Relaxed structures: amorphous Cu45Zr19B18Pt18

A learned potential made each cell by melting and quenching, and DFT then relaxed it at 0 K.

A cell of the glass, with its volume free (B18Cu44Pt18Zr19), relaxed in r2SCAN:
99
Lattice="11.0476 0 0 0 11.0476 0 0 0 11.0476" pbc="T T T"
Cu 10.416 6.937 0.13
Zr 9.662 1.714 0.423
B 9.144 8.715 0.543
Zr 2.421 1.334 0.598
B 4.37 10.811 0.631
Pt 3.064 3.972 0.723
Zr 0.301 9.714 0.869
Cu 3.543 6.438 1.021
B 7.245 1.856 1.3
Cu 8.66 10.489 1.419
Cu 8.478 6.146 1.493
Pt 7.271 8.32 1.576
Zr 0.134 4.957 1.903
Pt 1.425 7.47 1.922
Cu 4.874 8.903 1.895
Cu 5.943 6.051 2.111
Cu 2.819 10.118 2.168
Pt 4.906 0.639 2.445
B 8.343 1.254 2.478
Zr 7.996 3.858 2.475
Zr 4.81 3.333 2.719
Cu 0.878 0.374 2.82
Pt 1.603 2.774 2.762
Zr 9.685 7.988 2.946
B 6.729 1.798 2.977
Cu 10.173 2.152 3.102
Cu 2.716 5.195 3.15
Cu 3.799 7.227 3.336
B 9.552 5.634 3.416
Zr 6.974 10.386 3.514
Cu 9.737 10.75 3.54
Cu 6.144 7.733 3.991
Cu 0.513 6.257 4.156
Zr 1.498 8.964 4.226
Pt 4.277 9.521 4.369
Zr 2.993 0.983 4.518
Cu 8.202 1.792 4.501
Cu 5.534 5.367 4.532
Cu 7.937 6.079 4.499
Cu 9.947 4.03 4.603
B 0.517 2.245 4.668
Cu 1.46 4.157 4.867
B 10.208 9.346 4.988
Cu 5.824 1.824 5.128
Pt 3.866 3.506 5.194
Cu 7.935 8.508 5.318
Cu 7.427 3.883 5.435
Pt 0.375 0.165 5.529
Pt 10.045 7.264 5.906
Cu 8.891 10.666 5.886
B 7.407 1 6.194
Cu 1.555 7.031 6.198
Zr 4.191 7.301 6.241
Zr 5.844 10.17 6.487
Cu 0.143 4.792 6.642
Pt 2.867 10.278 6.648
Zr 9.708 2.23 6.67
Pt 1.419 2.442 6.792
Pt 6.671 6.525 6.808
Cu 8.892 5.131 6.921
Cu 3.968 1.657 7.129
Pt 2.766 5.053 7.062
Zr 0.33 9.074 7.347
Zr 5.379 4.119 7.452
B 7.895 0.195 7.71
B 2.031 0.785 7.898
Cu 6.237 1.399 7.926
Pt 8.301 8.947 7.861
B 9.523 7.181 8.103
Cu 9.946 11.03 8.38
Pt 0.481 6.404 8.512
Cu 2.883 8.348 8.452
Pt 5.499 8.345 8.56
B 6.68 10.233 8.787
Cu 10.422 3.907 8.859
Cu 7.671 4.615 8.913
B 5.884 6.133 8.878
Pt 8.486 1.987 9.088
Zr 2.664 3.398 9.133
B 9.519 5.777 9.125
Cu 0.427 1.691 9.175
B 4.867 2.387 9.168
Cu 3.776 6.153 9.227
Zr 4.21 10.899 9.197
B 6.529 2.821 9.49
Pt 1.454 10.419 9.472
Cu 10.17 8.847 9.68
Zr 7.857 7.241 9.967
Cu 8.343 10.402 10.124
Cu 1.43 7.939 10.279
Cu 1.589 5.647 10.642
Zr 5.599 4.593 10.768
Cu 0.609 3.382 10.898
Cu 9.132 4.519 10.886
Cu 5.331 7.389 10.937
Cu 6.063 9.86 10.866
Cu 5.537 1.519 11.041
B 7.429 2.874 11.006
Cu 3.33 9.066 11.034

A cell of the glass, with its volume free (B18Cu46Pt18Zr19), relaxed in r2SCAN:
101
Lattice="11.0889 0 0 0 11.0889 0 0 0 11.0889" pbc="T T T"
Cu 10.878 6.053 0.129
Cu 5.355 10.429 0.296
Cu 5.276 1.932 0.403
B 1.157 2.128 0.406
Cu 0.938 9.312 0.571
Pt 2.322 6.335 0.896
Pt 6.072 4.288 1.023
Zr 9.451 8.543 0.972
Pt 7.27 6.764 1.128
Cu 5.146 8.237 1.188
B 10.822 2.079 1.302
Zr 8.486 2.691 1.253
Cu 1.235 0.539 1.787
Cu 6.736 0.62 1.999
Cu 7.209 9.344 2.097
Pt 3.875 0.584 2.161
Zr 0.637 4.43 2.207
Cu 9.435 5.69 2.166
Cu 9.246 0.241 2.257
Pt 3.467 4.214 2.338
Cu 0.34 7.385 2.398
Zr 2.805 9.077 2.361
B 5.269 10.122 2.409
Zr 5.101 6.218 2.926
Cu 11.078 9.791 2.871
Zr 5.402 2.643 3.228
Cu 10.566 2.167 3.286
Cu 7.344 4.636 3.253
Cu 2.127 2.324 3.412
B 9.04 9.57 3.416
Pt 2.343 6.445 3.785
Zr 8.175 7.374 3.804
Cu 8.026 2.037 3.872
Pt 5.42 8.719 3.941
B 2.446 4.272 4.221
B 3.818 0.802 4.28
Cu 9.365 4.133 4.279
Pt 1.841 11.071 4.272
Cu 7.263 10.532 4.427
B 3.399 8.069 4.472
Pt 10.7 6.264 4.659
Cu 0.714 3.778 4.985
Zr 9.836 0.243 5.08
Pt 4.3 4.521 5.098
B 0.657 1.74 5.261
Zr 1.022 8.644 5.254
B 10.238 2.613 5.391
Cu 6.537 5.775 5.438
Cu 5.46 0.976 5.542
Cu 6.62 3.344 5.501
B 7.438 1.197 5.707
Pt 9.146 8.849 5.781
Cu 4.396 6.998 5.89
Zr 4.024 9.833 5.958
Zr 2.99 2.182 6.074
B 1.054 0.341 6.203
Cu 6.576 8.147 6.331
Cu 8.665 6.4 6.408
Zr 1.886 5.77 6.506
Cu 8.685 2.49 6.667
Cu 10.18 4.549 6.7
Pt 10.9 7.323 7.406
Zr 7.589 10.571 7.394
Cu 7.568 4.573 7.501
Cu 6.468 2.132 7.561
Pt 2.633 8.203 7.556
Pt 10.639 10.572 7.593
Zr 0.149 2.102 7.684
B 8.214 8.033 7.739
Cu 4.451 0.717 7.797
Zr 4.923 4.761 7.779
Cu 2.182 10.884 7.845
B 7.084 6.679 7.938
Pt 2.291 3.783 8.279
Cu 4.976 7.384 8.279
B 2.66 1.694 8.694
Cu 4.75 9.742 8.826
Cu 9.269 3.755 8.921
Cu 0.221 5.207 8.9
Cu 8.642 1.411 9.047
Cu 9.039 6.41 9.091
Cu 4.544 2.521 9.223
Cu 2.634 6.184 9.301
Cu 1.019 9.193 9.265
Pt 9.422 9 9.356
Cu 6.202 0.645 9.522
B 11.005 7.38 9.537
Cu 6.783 5.595 9.717
Cu 6.999 3.092 9.779
B 1.442 2.043 9.854
Zr 6.832 8.385 9.974
B 5.302 4.167 10.196
Zr 10.65 0.427 10.533
Pt 3.309 8.533 10.5
Zr 2.902 0.194 10.593
B 1.309 7.471 10.572
Cu 10.823 3.423 10.683
Cu 4.704 6.239 10.782
Zr 2.903 3.828 10.907
Cu 8.746 4.95 11.035
Pt 8.05 10.819 11.005

A cell of the glass, with its volume free (B18Cu44Pt18Zr19), relaxed in r2SCAN:
99
Lattice="11.0368 0 0 0 11.0368 0 0 0 11.0368" pbc="T T T"
Zr 7.601 5.654 0.047
Cu 2.842 6.733 0.044
B 8.383 8.32 0.067
Pt 0.214 1.482 0.602
Cu 10.422 5.153 0.648
Cu 1.464 8.934 0.643
Cu 6.118 0.875 0.903
Zr 2.122 3.765 0.941
Pt 5.358 9.514 1.041
Zr 8.655 2.674 1.123
Cu 5.125 6.87 1.053
Cu 7.824 10.195 1.069
B 0.479 10.481 1.508
Zr 3.138 0.04 1.593
Cu 1.346 6.753 1.942
Cu 9.706 0.08 2.107
Pt 7.322 7.834 2.114
Cu 3.465 8.218 2.162
Zr 9.996 8.202 2.192
Cu 3.702 5.457 2.336
Zr 5.039 2.691 2.408
Cu 6.233 5.138 2.35
Cu 10.899 3.427 2.5
Pt 8.738 5.295 2.577
B 10.839 5.536 2.571
Cu 7.545 0.911 3.024
B 2.736 2.114 3.033
Cu 1.449 9.276 3.031
B 8.239 9.805 3.09
Pt 0.982 0.82 3.231
Cu 1.484 4.922 3.519
B 3.132 3.665 3.588
Zr 5.672 10.009 3.638
Cu 9.712 1.856 3.82
Cu 7.543 3.214 3.792
Cu 5.421 7.068 3.751
B 3.273 9.58 3.945
Cu 3.585 0.647 4.28
Cu 4.954 4.626 4.337
Cu 9.864 10.319 4.402
Zr 2.77 7.029 4.475
B 7.775 10.449 4.623
Cu 7.23 5.383 4.749
Zr 7.865 8.039 4.834
Cu 5.972 1.483 4.884
Pt 0.103 8.18 4.859
Zr 10.263 5.712 4.973
Zr 1.282 2.748 5.067
B 2.96 4.544 5.12
Cu 1.794 10.377 5.307
Cu 8.2 1.158 5.624
Cu 4.009 2.724 5.605
Pt 4.423 8.744 5.667
Cu 10.697 0.881 5.941
Pt 9.4 3.372 5.854
Cu 6.57 3.444 6.267
B 9.655 7.976 6.373
Cu 6.12 6.911 6.538
Cu 4.606 0.287 6.59
Cu 4.532 5.07 6.608
Cu 8.529 9.967 6.599
Pt 2.021 7.576 6.837
Cu 8.209 5.537 6.934
Pt 2.31 1.366 7.16
B 10.304 4.616 7.324
Zr 0.183 9.633 7.33
Zr 1.929 4.848 7.358
Cu 6.208 9.319 7.398
Cu 6.778 0.798 7.581
Cu 10.825 6.686 7.556
Cu 0.098 2.681 7.716
Cu 3.019 9.858 7.667
Pt 9.557 0.702 8.246
Zr 4.629 2.609 8.305
Zr 8.398 7.811 8.402
Zr 8.207 3.103 8.457
B 4.084 4.895 8.578
Cu 6.196 5.317 8.578
Zr 4.05 7.312 8.573
B 7.881 10.288 8.575
Pt 9.496 5.31 9.219
Pt 1.084 8.242 9.337
Cu 1.96 2.674 9.39
B 0.187 1.287 9.477
Zr 4.967 10.546 9.587
B 2.797 4.915 9.664
B 2.917 9.164 9.823
Pt 1.99 0.024 9.92
Cu 0.942 5.662 9.913
Cu 7.591 0.719 10.028
Cu 10.764 3.343 10.07
Pt 6.258 7.886 10.058
B 7.68 9.539 10.08
Zr 10.1 10.12 10.464
Pt 6.589 3.033 10.566
Cu 10.154 7.366 10.612
Pt 4.564 4.684 10.806
B 4.124 8.415 10.791
Pt 3.972 1.92 10.855

A cell of the glass, with its volume free (B18Cu46Pt18Zr19), relaxed in r2SCAN:
101
Lattice="11.1004 0 0 0 11.1004 0 0 0 11.1004" pbc="T T T"
Zr 10.158 10.882 0.098
Cu 4.853 5.41 0.158
Pt 0.301 2.183 0.512
Cu 9.874 7.972 0.612
Pt 3.704 7.988 0.82
Pt 6.846 3.618 0.851
Cu 1.916 6.149 0.857
B 2.874 10.128 0.863
Cu 1.04 8.931 1.081
Cu 6.633 1.067 1.178
B 3.255 4.646 1.241
B 7.867 7.588 1.185
Pt 7.607 9.676 1.221
Cu 9.338 3.879 1.339
Pt 4.076 0.764 1.74
Cu 2.462 2.844 1.885
Cu 6.618 5.978 1.925
B 4.073 6.057 2.045
Cu 0.484 4.38 2.067
Cu 9.102 6.179 2.251
Zr 1.39 0.418 2.351
B 7.868 2.504 2.351
Cu 8.572 0.536 2.514
Cu 0.345 6.895 2.45
Cu 10.267 2.216 2.748
Zr 4.886 3.665 2.716
Zr 5.692 8.271 2.798
Cu 3.268 9.66 2.87
Cu 2.509 4.968 3.227
Cu 2.853 7.312 3.295
Cu 7.643 4.266 3.361
Zr 9.172 8.844 3.415
Cu 6.253 1.508 3.524
Cu 0.94 8.98 3.559
Cu 10.014 4.415 3.979
Pt 10.496 0.045 4.149
Pt 5.194 5.997 4.139
Pt 7.022 10.336 4.117
Pt 3.691 1.732 4.464
Cu 7.88 6.428 4.476
Cu 10.39 6.706 4.558
Zr 1.175 2.503 4.657
B 2.867 8.913 4.675
Zr 8.657 2.053 4.865
Cu 1.077 5.09 5.109
Cu 1.788 10.781 5.168
Pt 5.984 3.484 5.266
Cu 3.477 4.322 5.443
Cu 1.553 7.474 5.427
Zr 4.607 10.425 5.372
Cu 6.544 8.117 5.494
B 9.084 7.795 5.737
Cu 10.808 9.083 5.705
Cu 4.13 7.627 5.908
Cu 8.372 4.642 6.118
Cu 6.482 1.046 6.161
B 2.724 9.156 6.329
Pt 10.617 3.37 6.446
Zr 8.179 10.087 6.543
Cu 10.611 0.499 6.652
Zr 5.861 5.711 6.934
B 7.057 3.154 7.028
Cu 1.862 1.112 7.184
Pt 2.568 5.95 7.198
Zr 10.81 6.131 7.176
Zr 4.363 2.211 7.253
Pt 8.141 7.186 7.511
Pt 8.504 1.8 7.697
Cu 1.942 3.494 7.712
B 5.282 10.974 7.688
Cu 1.582 8.361 7.781
Cu 5.797 8.888 7.816
Cu 10.178 8.769 7.965
Cu 3.373 10.2 8.002
B 9.69 10.846 8.51
Pt 9.274 4.421 8.68
Cu 4.084 4.518 8.83
Pt 0.659 10.537 8.811
B 4.469 0.652 9.046
Cu 6.568 0.773 9.041
Zr 10.913 2.26 8.981
Pt 6.582 3.664 8.98
B 2.029 5.196 9.016
B 6.452 7.136 8.998
Zr 3.961 7.29 9.184
B 5.74 5.626 9.399
B 8.588 0.447 9.5
Cu 9.98 6.924 9.519
Zr 8.07 8.972 9.666
Cu 1.214 6.961 9.817
B 11.099 8.697 10.077
Cu 2.293 9.217 10.144
Zr 2.374 0.904 10.212
Pt 2.284 3.878 10.525
Cu 8.556 2.271 10.565
Zr 7.926 5.7 10.59
Zr 4.783 2.48 10.678
Cu 10.891 4.913 10.722
B 7.596 0.108 10.786
Zr 5.097 10.239 10.773
Cu 6.096 7.647 11.087

A cell of the glass, with its volume free (B18Cu44Pt18Zr19), relaxed in r2SCAN:
99
Lattice="11.0336 0 0 0 11.0336 0 0 0 11.0336" pbc="T T T"
B 1.795 10.319 0.002
Pt 3.792 9.706 0.486
Zr 5.981 3.329 0.616
B 8.414 3.293 0.559
Cu 11.02 6.501 0.56
Cu 8.322 9.499 0.714
Pt 8.125 1.139 0.814
Cu 4.143 1.237 0.784
Cu 10.32 2.669 0.915
Cu 2.266 5.717 0.946
B 4.307 5.222 1.053
Pt 6.739 5.953 1.202
Cu 1.623 8.31 1.172
Zr 10.801 10.999 1.194
B 2.318 0.203 1.337
B 0.339 4.603 1.34
B 6.047 0.987 1.583
Cu 6.24 9.915 1.852
Zr 2.606 3.208 2.024
Zr 4.675 7.556 2.014
Cu 10.263 8.317 2.151
Zr 9.125 5.492 2.439
B 4.913 4.577 2.48
B 3.482 5.476 2.652
Cu 7.666 7.919 2.699
Pt 8.375 2.957 2.824
Pt 5.133 2.408 3.029
Cu 8.788 10.121 3.01
Pt 0.121 3.442 3.232
Zr 1.083 6.219 3.223
Zr 4.09 10.914 3.22
Pt 1.442 0.666 3.253
Cu 7.141 0.736 3.334
Cu 1.838 9.031 3.441
Cu 9.9 1.192 3.625
Cu 6.675 4.564 3.609
B 1.835 4.103 4.304
Pt 5.637 8.676 4.314
Pt 3.367 6.997 4.363
Pt 9.806 7.526 4.544
Cu 2.955 2.348 4.627
B 8.418 3.989 4.724
B 6.43 10.528 4.747
Zr 4.326 4.572 4.824
Zr 10.855 10.049 4.857
Cu 10.282 5.037 5.113
Cu 8.042 9.302 5.187
B 2.007 5.472 5.34
Zr 7.339 6.563 5.251
Cu 0.47 1.803 5.442
Pt 5.324 1.17 5.495
Cu 3.255 9.159 5.475
Cu 2.763 0.366 5.77
Zr 8.163 0.923 5.919
Cu 6.842 3.519 6.038
Zr 0.937 7.292 6.313
Cu 1.718 3.716 6.387
Cu 4.893 7.4 6.37
Pt 9.45 3.179 6.627
Cu 9.435 6.438 6.968
Pt 1.304 9.832 7.138
Zr 5.811 9.875 7.118
Pt 4.388 3.249 7.201
B 4.206 1.106 7.306
Cu 5.904 5.367 7.299
B 3.083 8.396 7.364
Cu 10.42 0.734 7.459
B 0.273 2.646 7.534
Zr 3.254 5.801 7.694
Zr 9.499 9.145 7.701
Cu 1.822 1.306 7.777
Cu 6.337 1.491 7.915
Pt 7.143 7.483 7.95
Cu 0.019 4.623 8.124
B 7.702 10.933 8.251
Cu 8.291 4.991 8.465
Cu 2.143 3.395 8.698
Cu 4.604 8.063 8.724
Pt 3.653 10.656 8.697
Cu 10.736 6.797 8.949
Cu 6.256 3.587 8.974
B 7.425 9.389 9.016
Zr 8.799 2.338 9.256
Cu 0.551 10.89 9.42
Cu 4.285 2.035 9.49
Zr 1.945 8.389 9.493
Cu 1.632 5.682 9.69
Cu 5.978 5.809 9.739
Cu 9.075 10.775 9.81
Zr 6.128 0.047 10.267
Cu 3.69 4.247 10.327
Zr 8.459 7.104 10.383
Cu 2.082 1.429 10.522
B 7.787 4.464 10.478
Cu 9.869 4.656 10.542
Cu 3.901 6.735 10.56
Pt 10.553 8.803 10.607
Cu 1.075 3.616 10.738
Pt 6.148 8.395 10.677

A cell of the glass, with its volume free (B18Cu46Pt18Zr19), relaxed in r2SCAN:
101
Lattice="11.1056 0 0 0 11.1056 0 0 0 11.1056" pbc="T T T"
Pt 1.4 6.491 0
B 6.95 6.057 0.417
B 10.906 9.681 0.41
Cu 8.433 2.465 0.712
B 10.557 2.331 0.786
Cu 4.101 10.648 0.785
B 8.434 6.43 0.914
B 5.453 5.731 0.974
B 0.375 8.091 0.975
Zr 10.495 5.227 1.145
B 9.196 9.676 1.144
Zr 4.095 2.645 1.292
Cu 7.767 0.04 1.35
Zr 3.583 7.454 1.525
B 6.669 2.126 1.723
Zr 6.757 8.212 1.687
Pt 1.641 9.644 1.706
Cu 1.176 2.804 1.837
Cu 2.156 5.012 2.019
Zr 7.464 4.6 2.265
Pt 9.35 7.683 2.341
Zr 10.666 0.398 2.38
Cu 5.706 0.405 2.534
Pt 2.592 0.834 2.594
Cu 4.653 5.113 2.731
Pt 9.911 3.23 2.803
Pt 1.03 7.203 2.943
Cu 3.957 9.837 3.13
Cu 8.14 1.503 3.263
Cu 8.466 9.987 3.416
Pt 5.757 2.855 3.546
Pt 2.989 3.395 3.846
Pt 5.038 7.64 3.821
B 2.781 8.195 3.902
B 10.391 6.871 4.206
Cu 10.546 8.974 4.232
Cu 3.006 6.054 4.292
Cu 1.706 10.082 4.332
Cu 1.098 1.69 4.445
Cu 9.047 5.226 4.395
Cu 6.214 9.844 4.355
B 10.08 1.911 4.534
Zr 0.593 4.591 4.474
Pt 6.564 5.674 4.485
Zr 4.088 1.077 4.771
Cu 6.747 0.991 5.014
Cu 10.34 0.052 5.116
B 9.379 3.326 5.104
Zr 8.138 7.686 5.428
Cu 7.336 3.506 5.483
B 10.24 6.272 5.764
Zr 1.285 7.608 5.846
Zr 4.669 4.289 5.986
Zr 3.954 9.078 6.019
Cu 8.212 10.365 5.987
B 2.422 5.285 6.197
Cu 8.624 1.735 6.379
Cu 10.907 2.57 6.418
B 3.521 6.469 6.551
Cu 10.466 9.292 6.707
Cu 5.943 10.711 6.725
Zr 1.434 0.155 6.777
Pt 5.594 6.87 6.774
Pt 2.229 3.258 6.996
Cu 0.531 5.28 7.093
Cu 6.296 2.078 7.245
Pt 3.867 1.028 7.306
Zr 9.071 4.544 7.337
Cu 9.984 7.142 7.634
Cu 9.895 0.281 7.671
B 1.873 9.126 7.801
Pt 6.432 4.495 8.134
Cu 7.732 6.866 8.216
Cu 8.53 9.192 8.172
Pt 3.458 7.744 8.314
Cu 6.132 8.886 8.325
Cu 7.635 0.339 8.402
B 0.556 3.767 8.502
Pt 0.507 1.736 8.841
Cu 2.344 5.289 8.801
Cu 0.967 7.472 8.773
Cu 3.156 10.406 8.976
Cu 5.41 0.068 9.122
Zr 4.22 3.001 9.108
Pt 0.439 9.973 9.213
Cu 7.738 2.613 9.315
Cu 10.777 5.46 9.4
Zr 5.482 6.469 9.661
Cu 10.002 3.282 10.094
Cu 8.377 5.248 10.177
Zr 9.567 0.396 10.415
B 4.128 1.001 10.425
Zr 9.64 7.964 10.404
Cu 7.287 9.794 10.395
Cu 2.443 8.775 10.507
Cu 4.92 8.976 10.451
Cu 1.377 3.675 10.595
Cu 6.297 3.95 10.896
Zr 1.713 0.7 10.975
Cu 6.212 1.334 10.989
Pt 3.698 4.957 11.008
